Relaxed structures: In0.5Ga0.5P/In0.3125Al0.6875P on GaAs(001)

Each layer is strained to the substrate's lattice, and an alloy is one quasirandom cell.

A superlattice of the two layers (Al15Ga12In21P48), relaxed in r2SCAN:
96
Lattice="7.9917 0 0 0 7.9917 0 0 0 33.5709" pbc="T T T"
Ga 0.002 4.037 0.677
Ga 3.991 4.029 0.687
Ga 3.992 7.954 0.697
In 7.988 7.959 0.687
P 1.996 4.022 1.968
P 5.991 4.08 2.001
P 5.882 7.898 2.113
P 2.105 7.98 2.078
In 2.041 2.042 3.52
In 5.957 2.03 3.504
Ga 5.951 5.952 3.469
In 2.03 5.962 3.553
P 7.858 5.989 4.853
P 7.99 1.992 4.974
P 4.123 5.885 4.976
P 4.005 2.111 5.098
Ga 4.043 4.037 6.446
In 7.951 4.03 6.435
In 7.941 7.947 6.438
In 4.037 7.958 6.44
P 2.105 4.106 7.793
P 5.89 3.999 7.916
P 1.993 7.878 7.906
P 5.989 0.004 8.029
Ga 2.035 5.956 9.249
In 2.029 2.03 9.254
Ga 5.955 2.034 9.273
Ga 5.963 5.965 9.262
P 0 5.89 10.51
P 7.88 2.104 10.616
P 4.001 5.99 10.615
P 4.103 1.993 10.721
Ga 4.029 4.025 11.965
Ga 7.947 4.033 11.955
Ga 4.038 7.953 11.982
In 7.952 7.959 11.978
P 1.993 3.991 13.187
P 2.11 0.009 13.307
P 5.985 4.102 13.332
P 5.881 7.878 13.45
In 2.042 2.042 14.782
In 5.953 2.032 14.805
Ga 5.945 5.95 14.815
In 2.03 5.954 14.754
P 7.911 5.985 16.129
P 0.011 1.997 16.251
P 4.059 5.868 16.265
P 3.988 2.115 16.387
In 0.011 4.031 17.719
In 0.013 7.949 17.707
In 3.983 7.953 17.714
Al 3.989 4.028 17.755
P 5.905 4.096 19.129
P 2.088 4.014 19.205
P 5.997 7.896 19.203
P 1.996 7.979 19.28
Al 2.011 2.013 20.548
Al 5.983 5.98 20.539
In 5.983 2.017 20.562
Al 2.012 5.982 20.564
P 4.015 5.994 21.875
P 7.976 5.982 21.856
P 0.103 2.005 21.964
P 3.894 1.998 21.984
Al 3.999 4.026 23.219
Al 7.99 4.024 23.217
Al 3.998 7.962 23.222
Al 7.991 7.96 23.22
P 5.994 3.994 24.545
P 1.999 4.107 24.48
P 2.008 7.883 24.501
P 5.983 0.002 24.565
In 2.017 2.011 25.889
Al 5.98 2.011 25.895
Al 2.013 5.982 25.886
Al 5.981 5.981 25.883
P 0.012 5.995 27.143
P 3.985 5.904 27.218
P 7.894 1.995 27.259
P 4.098 2.088 27.334
In 0.011 4.032 28.725
Al 3.997 4.03 28.685
In 0.011 7.954 28.731
In 3.992 7.958 28.719
P 5.878 4.12 30.092
P 2.124 3.993 30.161
P 5.995 7.879 30.227
P 2.005 0.01 30.293
In 5.963 2.042 31.526
Al 2.034 5.962 31.522
Al 2.039 2.038 31.558
Al 5.96 5.958 31.551
P 0.007 5.884 32.781
P 0.087 2.112 32.894
P 3.989 5.991 32.895
P 3.92 1.998 33.005
